Relaxed structures from a DFT study of interstitial H in amorphous In2O3

They can include metastable forms and reference structures, such as a clean host or a free molecule. Learned potentials proposed many of the starting structures, and made any amorphous part.

A periodic cell (HIn72O108, charge -1), relaxed in r2SCAN:
181
Lattice="13.5936 0 0 0 13.5936 0 0 0 13.5936" pbc="T T T"
O 6.277 3.66 0.002
In 10.772 8.902 0.171
O 3.454 11.56 0.213
O 0.1 12.443 0.234
In 11.64 13.014 0.322
O 8.315 11.832 0.403
O 3.628 2.775 0.461
In 7.259 10.133 0.498
O 12.754 4.695 0.635
O 1.147 6.754 0.689
O 4.01 8.595 0.748
In 5.659 7.254 0.761
O 9.636 0.367 0.927
O 12.068 1.503 0.891
In 7.942 4.744 0.963
O 11.855 7.21 1.073
O 5.692 0.539 1.2
In 4.676 4.375 1.328
O 13.493 9.704 1.442
In 10.944 5.36 1.52
In 2.348 9.892 1.522
O 2.53 0.186 1.647
In 0.447 0.957 1.595
In 1.121 4.765 1.596
O 7.011 8.514 1.781
In 10.16 2.114 1.941
In 4.386 12.502 1.851
O 1.224 2.822 2.031
O 8.208 2.908 2.113
O 6.238 5.616 2.077
O 9.149 6.254 2.064
O 10.252 9.515 2.098
O 5.993 10.992 2.147
In 9.159 12.236 2.221
O 3.057 5.245 2.281
In 13.562 7.68 2.266
O 11.277 12.208 2.388
In 3.153 2.021 2.478
In 6.649 1.656 2.756
O 11.036 3.786 2.87
In 8.882 8.116 2.927
In 12.089 10.268 2.9
O 5.009 2.914 3.015
O 3.194 11.035 3.002
O 1.833 8.464 3.117
O 7.944 0.047 3.336
O 0.522 5.898 3.337
In 5.698 9.195 3.421
O 13.513 0.703 3.527
O 8.417 10.908 3.706
In 2.779 6.655 3.795
O 4.687 7.415 3.807
O 4.88 13.225 3.817
O 12.678 8.494 4.041
In 6.619 12.065 3.988
O 10.525 1.283 4.051
In 6.32 6.047 4.107
In 11.968 13.144 4.192
O 7.277 7.957 4.347
O 2.583 2.289 4.441
O 13.175 11.244 4.437
In 11.323 3.108 4.768
O 9.892 8.514 4.82
In 0.973 9.178 4.936
In 3.591 11.856 4.901
O 8.186 5.518 5.048
O 5.447 10.533 4.995
In 8.926 0.413 5.239
In 0.871 1.478 5.256
O 13.276 3.284 5.349
In 0.535 5.132 5.259
O 2.648 5.054 5.291
O 7.403 1.922 5.415
In 4.024 3.282 5.498
O 5.614 4.619 5.457
In 9.399 10.503 5.514
O 10.378 12.377 5.476
O 2.056 13.19 5.589
O 1.851 7.425 5.899
O 12.836 0.117 6.049
In 11.594 8.085 5.959
O 2.179 10.528 6.003
O 7.277 12.611 6.002
In 7.508 3.908 6.087
In 8.459 7.336 6.114
In 0.511 11.922 6.234
O 4.544 1.466 6.385
O 12.85 6.285 6.433
O 10.426 3.774 6.476
O 13.208 9.27 6.669
O 7.919 9.469 6.698
In 6.31 0.713 6.88
In 6.259 10.884 6.989
O 4.442 12.12 6.976
In 3.123 5.883 7.194
O 10.29 6.944 7.186
O 9.434 0.653 7.277
O 1.431 1.671 7.299
O 10.574 9.963 7.253
In 3.062 0.322 7.356
In 11.393 13.293 7.481
O 3.729 3.966 7.551
In 11.475 5.227 7.721
In 0.577 7.684 7.679
O 7.417 6.73 7.84
In 3.208 10.498 7.947
O 13.04 11.847 8.038
O 7.865 3.539 8.076
In 9.821 2.605 8.173
O 5.108 9.614 8.204
O 11.716 1.631 8.443
O 4.131 6.929 8.611
In 8.93 9.619 8.569
O 13.066 4.243 8.741
O 1.577 6.154 8.693
O 1.823 9.152 8.743
In 12.201 10.024 8.661
O 7.601 11.332 8.671
O 2.286 12.292 8.671
O 6.832 0.595 8.85
In 0.199 2.261 8.801
In 5.945 7.788 8.906
O 12.548 7.98 9.011
In 8.608 13.157 9.128
O 3.892 1.002 9.15
O 10.154 4.503 9.243
In 8.151 5.377 9.286
O 10.631 12.541 9.322
In 3.87 3.057 9.359
H 5.81 3.134 9.425
In 2.626 7.65 9.923
In 0.532 12.358 9.899
O 9.259 1.489 9.996
O 7.479 8.929 9.977
O 1.82 3.148 10.063
O 10.438 9.568 10.05
O 13.436 0.681 10.23
In 7.245 2.25 10.172
In 0.62 4.994 10.338
O 6.512 6.393 10.447
In 3.633 13.073 10.444
In 11.344 1.029 10.51
In 11.306 7.598 10.595
In 6.744 10.839 10.645
O 12.822 10.931 10.737
O 4.759 11.396 10.742
O 9.473 6.6 10.84
O 7.939 4.089 11.024
O 8.444 12.041 11.124
In 10.634 11.364 11.193
O 12.148 5.71 11.255
O 4.368 3.523 11.384
O 1.379 6.751 11.427
O 3.858 8.294 11.412
O 1.982 12.11 11.393
In 10.192 4.488 11.458
O 11.511 2.825 11.57
In 7.866 7.678 11.701
In 5.901 4.958 11.898
O 6.99 1.09 11.969
O 3.623 0.778 12.147
O 10.675 13.357 12.059
In 2.464 2.767 12.211
O 12.289 8.412 12.312
In 3.977 10.151 12.348
O 0.922 4.224 12.393
O 6.149 9.739 12.414
In 8.521 13.5 12.722
In 13.483 10.365 12.818
In 13.195 6.473 12.891
In 12.931 2.918 13.047
In 2.767 7.328 13.022
O 8.859 8.97 13.002
O 0.947 1.47 13.067
In 5.323 1.736 13.106
O 7.144 6.339 13.145
O 1.802 9.486 13.067
O 11.361 10.914 13.171
In 2.07 13.166 13.18
O 4.372 5.905 13.284
O 9.817 4.395 13.57

A periodic cell (HIn72O108, charge -1), relaxed in HSE06:
181
Lattice="13.5936 0 0 0 13.5936 0 0 0 13.5936" pbc="T T T"
In 10.78 8.9 0.179
O 3.449 11.571 0.201
O 0.091 12.433 0.213
In 11.644 13.005 0.327
O 3.627 2.789 0.434
O 8.301 11.837 0.436
In 7.272 10.128 0.523
O 12.776 4.678 0.643
O 1.147 6.739 0.686
O 4.012 8.592 0.742
In 5.661 7.257 0.766
O 9.64 0.364 0.93
O 12.076 1.493 0.896
In 7.945 4.758 0.925
O 5.682 0.503 1.14
O 11.864 7.185 1.073
In 4.674 4.382 1.302
In 10.949 5.343 1.505
O 13.463 9.69 1.458
In 2.35 9.874 1.529
O 2.524 0.208 1.633
In 0.454 0.986 1.61
In 1.125 4.772 1.628
O 7.02 8.506 1.789
In 4.37 12.482 1.844
In 10.179 2.092 1.954
O 1.254 2.833 2.042
O 8.236 2.9 2.03
O 6.24 5.614 2.066
O 9.158 6.219 2.081
O 10.264 9.467 2.111
O 5.979 10.972 2.166
In 9.144 12.269 2.242
O 3.068 5.244 2.291
In 13.564 7.676 2.261
O 11.255 12.2 2.385
In 3.174 2.025 2.47
In 6.674 1.651 2.605
O 5.047 2.88 2.908
O 11.031 3.774 2.863
In 8.898 8.075 2.926
In 12.076 10.26 2.906
O 3.13 11.061 2.983
O 1.837 8.443 3.124
O 7.91 0.078 3.342
O 0.536 5.905 3.35
O 13.504 0.692 3.527
In 5.75 9.18 3.452
O 8.404 10.952 3.719
In 2.801 6.646 3.806
O 4.705 7.411 3.823
O 4.84 13.188 3.798
O 12.692 8.484 4.04
In 6.594 12.081 3.995
O 10.513 1.284 4.053
In 6.319 6.027 4.097
In 11.948 13.141 4.191
O 7.301 7.931 4.343
O 2.613 2.276 4.441
O 13.101 11.255 4.445
In 11.341 3.095 4.756
O 9.892 8.522 4.822
In 0.976 9.127 4.949
In 3.563 11.839 4.884
O 5.445 10.529 4.99
O 8.143 5.516 5.089
In 0.886 1.463 5.24
In 8.912 0.41 5.254
O 13.298 3.274 5.293
In 0.539 5.123 5.258
O 2.638 5.062 5.326
O 5.592 4.569 5.406
O 7.444 1.925 5.518
In 9.395 10.502 5.511
O 10.345 12.381 5.455
In 3.984 3.272 5.571
O 2.036 13.172 5.596
O 1.868 7.427 5.927
In 11.6 8.055 5.932
O 12.82 0.112 6.043
O 2.138 10.52 5.98
O 7.23 12.632 6.008
In 7.46 3.91 6.107
In 8.467 7.339 6.122
In 0.479 11.911 6.206
O 4.537 1.456 6.427
O 12.876 6.268 6.44
O 10.49 3.746 6.478
O 13.188 9.238 6.656
O 7.915 9.489 6.7
In 6.318 0.74 6.911
In 6.243 10.89 6.986
O 4.396 12.08 6.951
O 10.315 6.904 7.125
In 3.11 5.895 7.226
O 9.459 0.645 7.283
O 1.429 1.662 7.286
O 10.542 9.967 7.263
In 3.049 0.289 7.359
In 11.409 13.321 7.5
O 3.75 3.993 7.589
In 11.492 5.205 7.71
In 0.566 7.686 7.694
O 7.447 6.773 7.866
In 3.19 10.483 7.916
O 13.037 11.832 8.024
O 7.886 3.582 8.076
In 9.818 2.609 8.163
O 5.098 9.612 8.187
O 11.715 1.647 8.456
O 4.135 6.942 8.625
In 8.907 9.655 8.579
In 12.169 10.03 8.639
O 13.082 4.237 8.749
O 1.574 6.168 8.706
O 1.838 9.132 8.728
O 7.583 11.351 8.682
O 2.285 12.267 8.681
In 0.209 2.256 8.795
O 6.863 0.618 8.861
In 5.949 7.8 8.909
O 12.541 8.008 9.016
O 3.873 0.976 9.149
In 8.618 13.165 9.13
O 10.168 4.513 9.232
In 8.166 5.39 9.289
O 10.632 12.55 9.32
In 3.876 3.025 9.366
H 5.828 3.095 9.448
In 2.629 7.659 9.932
In 0.526 12.351 9.892
O 9.275 1.498 9.985
O 7.468 8.951 9.994
O 10.43 9.589 10.048
O 1.829 3.135 10.052
O 13.423 0.669 10.198
In 7.278 2.255 10.206
In 0.634 4.988 10.334
O 6.522 6.405 10.448
In 11.346 1.046 10.517
In 3.622 13.063 10.454
In 11.319 7.623 10.604
In 6.752 10.859 10.668
O 12.827 10.934 10.739
O 9.49 6.625 10.819
O 4.779 11.422 10.783
O 7.96 4.107 11.013
O 8.453 12.049 11.129
In 10.661 11.379 11.185
O 12.156 5.732 11.255
O 4.359 3.552 11.367
In 10.214 4.508 11.436
O 1.397 6.743 11.43
O 3.825 8.33 11.427
O 1.965 12.152 11.392
O 11.504 2.827 11.589
In 7.889 7.678 11.697
In 5.89 4.977 11.886
O 7.019 1.107 11.997
O 3.612 0.796 12.132
O 10.685 13.361 12.063
In 2.458 2.771 12.202
O 12.284 8.406 12.328
O 0.904 4.205 12.352
O 6.164 9.775 12.441
In 4.013 10.158 12.377
In 8.528 13.482 12.732
In 13.477 10.374 12.833
In 13.2 6.463 12.894
In 12.933 2.916 13.045
In 2.763 7.342 13.025
O 8.863 8.944 13.028
O 0.943 1.482 13.082
In 5.308 1.74 13.079
O 7.132 6.358 13.135
O 1.781 9.493 13.105
O 11.356 10.909 13.163
In 2.058 13.177 13.183
O 4.373 5.926 13.285
O 9.818 4.473 13.528
O 6.271 3.673 13.568

A periodic cell (HIn72O108, charge -1), relaxed in r2SCAN:
181
Lattice="13.5936 0 0 0 13.5936 0 0 0 13.5936" pbc="T T T"
O 9.839 4.443 0.048
O 6.289 3.675 0.076
O 3.644 2.886 0.208
In 10.791 8.899 0.192
O 3.461 11.516 0.189
O 0.085 12.377 0.284
In 11.623 12.972 0.355
In 7.273 10.15 0.542
O 8.229 11.904 0.48
O 12.77 4.697 0.697
O 1.188 6.701 0.701
O 4.033 8.587 0.683
In 5.676 7.27 0.809
O 12.041 1.469 0.945
O 9.63 0.377 0.983
In 7.964 4.777 1.03
O 5.466 0.65 1.143
O 11.855 7.204 1.092
In 4.642 4.439 1.281
O 13.449 9.678 1.431
In 2.362 9.861 1.506
O 2.477 0.111 1.552
In 0.41 0.842 1.59
In 10.962 5.373 1.593
O 1.241 2.762 1.656
In 1.105 4.755 1.721
O 7.026 8.538 1.837
In 4.361 12.467 1.836
In 10.169 2.113 2.01
O 8.214 2.918 2.122
O 6.226 5.612 2.122
O 10.232 9.523 2.111
In 3.163 1.963 2.156
O 9.155 6.214 2.228
O 5.972 11.009 2.192
In 13.578 7.666 2.275
In 9.112 12.3 2.287
O 3.064 5.161 2.433
O 11.237 12.207 2.427
In 6.624 1.675 2.571
O 4.943 2.897 2.948
O 11.043 3.785 2.92
In 12.07 10.27 2.9
In 8.898 8.129 2.966
O 3.132 11.065 2.989
O 1.841 8.467 3.071
O 7.866 0.146 3.383
O 0.495 5.887 3.388
O 13.407 0.709 3.508
In 5.751 9.209 3.501
O 4.696 7.438 3.743
O 8.37 10.957 3.742
O 4.831 13.257 3.791
In 2.789 6.671 3.923
O 12.648 8.502 4.028
In 6.581 12.127 4.035
O 10.439 1.334 4.138
O 2.465 2.171 4.113
In 6.303 6.031 4.163
In 11.866 13.169 4.239
O 7.301 7.916 4.395
O 13.165 11.238 4.449
In 11.305 3.152 4.838
O 9.879 8.532 4.855
In 0.941 9.236 4.881
In 3.562 11.892 4.881
In 3.974 3.204 4.955
O 5.415 10.573 5.041
In 0.823 1.489 5.189
In 8.769 0.587 5.347
O 13.304 3.313 5.268
O 5.221 4.767 5.445
O 2.636 4.963 5.448
In 0.569 5.177 5.359
O 7.85 5.4 5.457
In 9.396 10.533 5.534
O 10.288 12.445 5.518
O 2.013 13.218 5.556
O 7.213 2.038 5.739
O 1.715 7.432 5.689
In 11.603 8.105 5.977
O 2.197 10.564 6.001
O 7.218 12.708 6.03
O 12.804 0.122 6.059
In 8.452 7.302 6.171
In 0.484 11.938 6.235
O 4.374 1.797 6.469
O 12.854 6.299 6.493
O 10.566 3.814 6.595
In 6.825 3.975 6.644
O 13.246 9.253 6.686
O 7.904 9.534 6.711
O 4.521 12.367 6.924
In 6.043 0.691 6.958
In 6.277 10.966 7.02
O 1.364 1.704 7.246
O 10.302 6.965 7.19
In 2.983 0.386 7.31
O 9.431 0.719 7.333
O 10.595 9.975 7.255
In 3.581 5.402 7.362
In 11.352 13.311 7.496
In 0.689 7.619 7.613
In 11.521 5.289 7.81
H 2.778 3.795 7.863
In 3.182 10.495 7.933
O 7.511 6.891 7.995
O 13.027 11.841 8.043
O 5.265 4.303 8.147
In 9.822 2.673 8.219
O 5.103 9.764 8.271
O 7.885 3.557 8.4
O 4.128 7.115 8.365
O 11.712 1.65 8.474
In 8.936 9.65 8.572
In 12.261 9.962 8.636
O 2.295 12.309 8.624
O 1.695 6.112 8.684
O 1.802 9.157 8.728
O 7.623 11.421 8.688
In 0.172 2.262 8.779
O 13.141 4.239 8.794
O 6.787 0.764 8.903
In 5.925 7.851 8.961
O 12.608 7.913 9
O 3.963 0.976 9.065
In 4.016 3.027 9.229
In 8.57 13.269 9.154
O 10.218 4.58 9.314
In 8.224 5.491 9.391
O 10.616 12.607 9.351
In 2.661 7.631 9.848
In 0.521 12.352 9.873
O 7.477 9.009 9.995
O 10.475 9.571 10.028
O 9.285 1.528 10.059
O 2.068 3.153 10.149
O 13.486 0.702 10.207
In 7.288 2.37 10.267
In 0.722 4.993 10.333
In 3.639 13.071 10.391
In 11.36 1.05 10.536
O 6.52 6.486 10.526
In 11.345 7.609 10.6
In 6.778 10.899 10.672
O 12.839 10.92 10.738
O 4.81 11.461 10.826
O 9.481 6.688 10.902
O 5.294 3.151 10.992
O 8.047 4.184 11.147
In 10.662 11.377 11.162
O 8.486 12.05 11.151
O 12.143 5.726 11.291
O 3.881 8.292 11.341
O 2 12.067 11.324
O 1.424 6.733 11.423
In 10.244 4.525 11.529
O 11.495 2.815 11.646
In 7.856 7.773 11.746
In 6.092 4.968 11.936
O 7.088 1.087 12.015
O 3.567 0.78 12.086
O 10.717 13.359 12.088
In 2.264 2.585 12.19
O 0.834 4.153 12.325
O 12.318 8.4 12.337
In 4.027 10.114 12.339
O 6.197 9.716 12.434
In 8.587 13.498 12.739
In 13.466 10.309 12.817
In 5.34 1.788 12.918
In 13.22 6.428 12.915
O 0.809 1.301 12.994
In 2.781 7.324 12.983
In 12.893 2.901 13.148
O 8.869 9.016 13.061
O 1.803 9.456 13.061
In 2.03 13.06 13.128
O 4.41 5.896 13.241
O 7.201 6.39 13.224
O 11.346 10.904 13.161

A periodic cell (HIn72O108, charge -1), relaxed in HSE06:
181
Lattice="13.5936 0 0 0 13.5936 0 0 0 13.5936" pbc="T T T"
O 9.845 4.492 0.036
O 6.302 3.693 0.082
O 3.676 2.887 0.236
In 10.805 8.892 0.196
O 3.461 11.535 0.173
O 0.074 12.425 0.323
In 11.611 12.97 0.372
O 8.271 11.887 0.502
In 7.293 10.152 0.552
O 12.782 4.67 0.708
O 1.186 6.677 0.678
O 4.029 8.572 0.679
In 5.685 7.279 0.798
O 12.041 1.468 0.947
O 9.621 0.39 1.003
In 7.981 4.797 1.018
O 5.518 0.61 1.106
O 11.865 7.183 1.087
In 4.658 4.447 1.294
O 13.424 9.672 1.439
O 2.485 0.131 1.547
In 2.368 9.836 1.504
In 0.407 0.85 1.589
In 10.976 5.363 1.587
O 1.26 2.762 1.665
In 1.105 4.749 1.741
O 7.035 8.54 1.83
In 4.363 12.451 1.824
In 10.183 2.114 2.023
O 8.238 2.931 2.09
O 6.24 5.631 2.107
O 10.243 9.485 2.117
In 3.161 1.965 2.177
O 9.175 6.202 2.24
In 13.587 7.654 2.244
O 5.985 11.012 2.195
In 9.088 12.34 2.317
O 3.068 5.182 2.425
O 11.204 12.209 2.433
In 6.649 1.695 2.478
O 4.952 2.857 2.911
O 11.045 3.785 2.927
In 12.056 10.269 2.892
In 8.918 8.107 2.966
O 3.107 11.054 2.957
O 1.839 8.439 3.064
O 7.826 0.181 3.401
O 0.489 5.873 3.389
O 13.405 0.71 3.509
In 5.793 9.216 3.501
O 4.725 7.454 3.773
O 8.36 11.03 3.786
O 4.767 13.207 3.773
In 2.832 6.67 3.93
O 12.661 8.482 3.997
O 10.439 1.34 4.142
O 2.477 2.208 4.13
In 6.344 6.054 4.139
In 6.542 12.159 4.054
In 11.857 13.172 4.237
O 7.335 7.941 4.383
O 13.049 11.257 4.463
In 11.345 3.139 4.829
O 9.895 8.567 4.863
In 0.926 9.174 4.876
In 3.515 11.842 4.856
In 4.025 3.165 4.973
O 5.426 10.568 5.018
In 0.848 1.468 5.171
In 8.761 0.589 5.343
O 13.333 3.304 5.29
O 5.336 4.668 5.294
In 0.624 5.163 5.348
O 2.698 4.966 5.474
O 7.878 5.482 5.467
In 9.393 10.543 5.547
O 10.254 12.473 5.519
O 1.983 13.188 5.55
O 1.696 7.391 5.681
O 7.314 2.111 5.799
In 11.629 8.004 5.886
O 2.103 10.535 5.957
O 12.77 0.12 6.074
O 7.103 12.772 6.061
In 8.465 7.358 6.194
In 0.437 11.93 6.211
O 4.395 1.641 6.377
O 12.882 6.24 6.498
O 10.599 3.776 6.586
In 6.872 4.054 6.622
O 13.178 9.198 6.653
O 7.894 9.566 6.729
O 4.351 12.146 6.926
In 6.149 0.843 7.017
In 6.225 10.962 7.018
O 10.341 6.938 7.128
O 1.383 1.669 7.227
In 2.995 0.322 7.298
O 9.366 0.691 7.346
O 10.517 10.102 7.311
In 3.466 5.341 7.461
In 11.282 13.259 7.472
In 0.659 7.628 7.618
In 11.534 5.251 7.798
H 2.701 3.735 7.921
In 3.168 10.51 7.891
O 5.205 4.188 8
O 7.531 6.906 8.006
O 13 11.814 8.029
In 9.765 2.668 8.184
O 5.081 9.685 8.224
O 11.621 1.615 8.425
O 7.876 3.613 8.409
O 4.157 6.975 8.498
In 0.022 2.199 8.595
In 8.893 9.738 8.609
In 12.2 9.96 8.596
O 2.252 12.306 8.646
O 1.662 6.131 8.67
O 1.845 9.121 8.67
O 7.551 11.461 8.706
O 13.17 4.186 8.824
O 6.796 0.822 8.963
O 3.96 0.952 9.045
In 5.933 7.843 8.956
O 12.607 7.958 9.018
In 8.547 13.277 9.19
In 4.109 2.99 9.281
O 10.238 4.573 9.291
In 8.268 5.52 9.399
O 10.595 12.629 9.368
In 2.665 7.636 9.85
In 0.487 12.373 9.862
O 9.29 1.542 10.043
O 7.456 9.041 10.016
O 10.463 9.598 10.039
O 13.443 0.733 10.123
In 7.352 2.403 10.332
O 2.342 3.339 10.315
In 0.839 4.925 10.306
In 3.605 13.081 10.402
In 11.336 1.053 10.525
O 6.551 6.489 10.529
In 11.361 7.639 10.616
In 6.75 10.921 10.698
O 12.837 10.955 10.766
O 4.78 11.467 10.814
O 9.491 6.73 10.851
O 5.401 3.162 10.999
O 8.103 4.222 11.159
In 10.682 11.389 11.171
O 8.469 12.059 11.158
O 12.091 5.75 11.312
O 1.953 12.144 11.331
O 1.457 6.695 11.409
O 3.836 8.326 11.364
In 10.27 4.536 11.523
O 11.459 2.793 11.662
In 7.891 7.779 11.731
In 6.124 4.989 11.95
O 3.588 0.802 12.086
O 7.138 1.114 12.062
O 10.713 13.36 12.1
In 2.286 2.628 12.261
O 0.77 4.139 12.296
O 12.329 8.399 12.352
In 4.036 10.129 12.353
O 6.188 9.782 12.462
In 13.458 10.313 12.829
In 8.594 13.478 12.764
In 5.356 1.786 12.917
In 13.236 6.373 12.891
O 0.822 1.328 12.992
In 2.787 7.317 12.979
In 12.873 2.887 13.133
O 8.88 8.999 13.072
O 1.783 9.473 13.089
In 2.029 13.085 13.14
O 4.428 5.901 13.248
O 7.211 6.418 13.217
O 11.352 10.904 13.17

A periodic cell (HIn72O108, charge -1), relaxed in r2SCAN:
181
Lattice="13.5936 0 0 0 13.5936 0 0 0 13.5936" pbc="T T T"
O 3.612 2.857 0.23
In 10.723 8.887 0.175
O 3.438 11.546 0.192
O 0.084 12.373 0.3
O 8.345 11.794 0.435
In 11.63 12.987 0.352
In 7.234 10.136 0.467
O 12.735 4.695 0.721
O 1.114 6.72 0.725
In 5.636 7.276 0.73
O 4.003 8.619 0.746
In 7.903 4.774 0.849
O 9.644 0.332 0.976
O 12.031 1.486 0.977
O 5.618 0.543 1.068
O 11.822 7.212 1.117
In 4.626 4.413 1.272
O 13.45 9.676 1.446
In 2.344 9.893 1.529
O 2.519 0.204 1.604
In 0.428 0.903 1.621
In 10.893 5.369 1.563
In 1.095 4.772 1.73
O 1.27 2.787 1.844
O 6.996 8.531 1.761
In 4.378 12.5 1.818
In 10.138 2.084 2.013
O 8.202 2.912 1.99
O 6.226 5.631 2.016
O 9.089 6.273 2.039
O 10.208 9.555 2.092
O 5.996 11.024 2.146
In 13.548 7.664 2.31
In 9.151 12.223 2.261
In 3.165 2.029 2.423
O 3.05 5.218 2.39
O 11.279 12.217 2.439
In 6.644 1.647 2.545
O 5.013 2.898 2.843
O 10.988 3.792 2.906
In 8.876 8.132 2.917
In 12.07 10.277 2.902
O 3.151 11.081 2.991
O 1.821 8.485 3.085
O 7.919 0.109 3.333
O 0.517 5.895 3.432
In 5.717 9.224 3.417
O 13.501 0.756 3.562
O 4.709 7.436 3.768
O 8.387 10.96 3.759
O 4.835 13.255 3.766
In 2.795 6.698 3.887
In 6.347 6.053 4.046
In 6.589 12.136 4.005
O 10.528 1.307 4.107
O 12.642 8.525 4.051
In 11.97 13.168 4.238
O 7.287 7.976 4.33
O 2.565 2.413 4.38
O 13.183 11.254 4.464
In 11.362 3.148 4.801
O 9.912 8.527 4.817
In 0.933 9.254 4.901
In 3.575 11.884 4.894
O 8.194 5.526 5.035
O 5.434 10.575 4.981
In 8.898 0.453 5.271
In 0.895 1.544 5.261
O 13.32 3.366 5.365
O 5.619 4.616 5.372
In 0.668 5.211 5.414
O 2.773 5.134 5.529
In 9.418 10.513 5.522
O 10.371 12.408 5.508
O 7.466 1.999 5.566
In 4.009 3.305 5.551
O 2.05 13.244 5.586
O 1.721 7.467 5.723
In 11.622 8.09 5.989
O 2.166 10.564 6.014
O 7.219 12.695 6.019
O 12.85 0.156 6.094
In 8.488 7.354 6.079
In 7.471 3.996 6.171
O 4.542 1.424 6.284
In 0.522 11.964 6.268
O 10.425 3.776 6.507
O 12.873 6.299 6.514
O 13.244 9.258 6.725
O 7.918 9.5 6.685
In 6.325 0.828 6.957
In 6.253 10.912 6.975
O 4.414 12.108 6.996
O 10.299 6.953 7.192
In 3.079 0.346 7.345
O 9.412 0.648 7.324
O 1.505 1.792 7.291
In 3.68 5.959 7.346
O 10.581 9.959 7.253
In 11.373 13.298 7.503
O 4.146 3.966 7.652
In 11.494 5.227 7.727
O 7.418 6.668 7.742
In 0.71 7.652 7.664
In 3.212 10.499 7.955
O 5.098 9.559 8.133
O 13.016 11.841 8.052
In 9.776 2.61 8.189
O 7.766 3.55 8.183
O 11.707 1.652 8.449
O 1.804 6.104 8.625
In 8.914 9.641 8.563
In 12.226 9.977 8.643
O 2.247 12.309 8.647
O 13.131 4.249 8.746
In 5.822 7.654 8.697
O 7.585 11.388 8.653
In 0.185 2.243 8.776
O 2.028 8.988 8.756
O 6.816 0.727 8.939
O 12.657 7.952 9.046
O 3.902 1.056 9.124
O 10.182 4.505 9.22
In 8.577 13.204 9.182
In 8.203 5.429 9.271
O 10.621 12.581 9.357
In 3.826 3.133 9.454
O 7.412 8.925 9.878
In 0.505 12.34 9.907
O 9.28 1.515 10.026
In 2.727 7.43 9.99
O 10.452 9.561 10.022
O 13.448 0.68 10.209
O 1.838 3.082 10.161
In 7.281 2.31 10.32
O 6.511 6.421 10.313
In 0.61 4.977 10.364
In 3.601 13.098 10.394
In 11.347 1.03 10.523
O 3.83 5.298 10.547
In 11.334 7.598 10.577
In 6.715 10.828 10.595
O 4.72 11.402 10.654
O 9.474 6.648 10.775
O 12.821 10.904 10.753
O 5.336 3.031 10.94
O 8.028 4.164 11.026
O 8.444 12.005 11.124
In 10.635 11.353 11.182
H 3.261 5.192 11.324
O 12.127 5.699 11.273
In 10.194 4.502 11.445
O 3.845 8.28 11.437
O 1.988 12.067 11.369
O 1.331 6.712 11.46
O 11.482 2.815 11.604
In 7.838 7.719 11.605
In 5.816 5.026 11.771
O 7.085 1.047 12.041
O 3.52 0.786 12.103
O 10.696 13.345 12.081
In 2.21 2.571 12.265
O 12.26 8.383 12.339
In 3.936 10.178 12.282
O 0.816 4.154 12.385
O 6.11 9.796 12.382
In 13.436 10.307 12.841
In 8.56 13.441 12.756
In 5.324 1.781 12.949
In 13.149 6.436 12.94
O 7.065 6.396 13.038
O 8.827 8.968 12.96
O 0.75 1.319 13.061
In 12.817 2.919 13.15
In 2.71 7.377 13.076
O 1.777 9.476 13.076
O 11.333 10.895 13.175
In 2.018 13.081 13.177
O 4.293 5.917 13.291
O 6.222 3.737 13.516
O 9.819 4.479 13.546
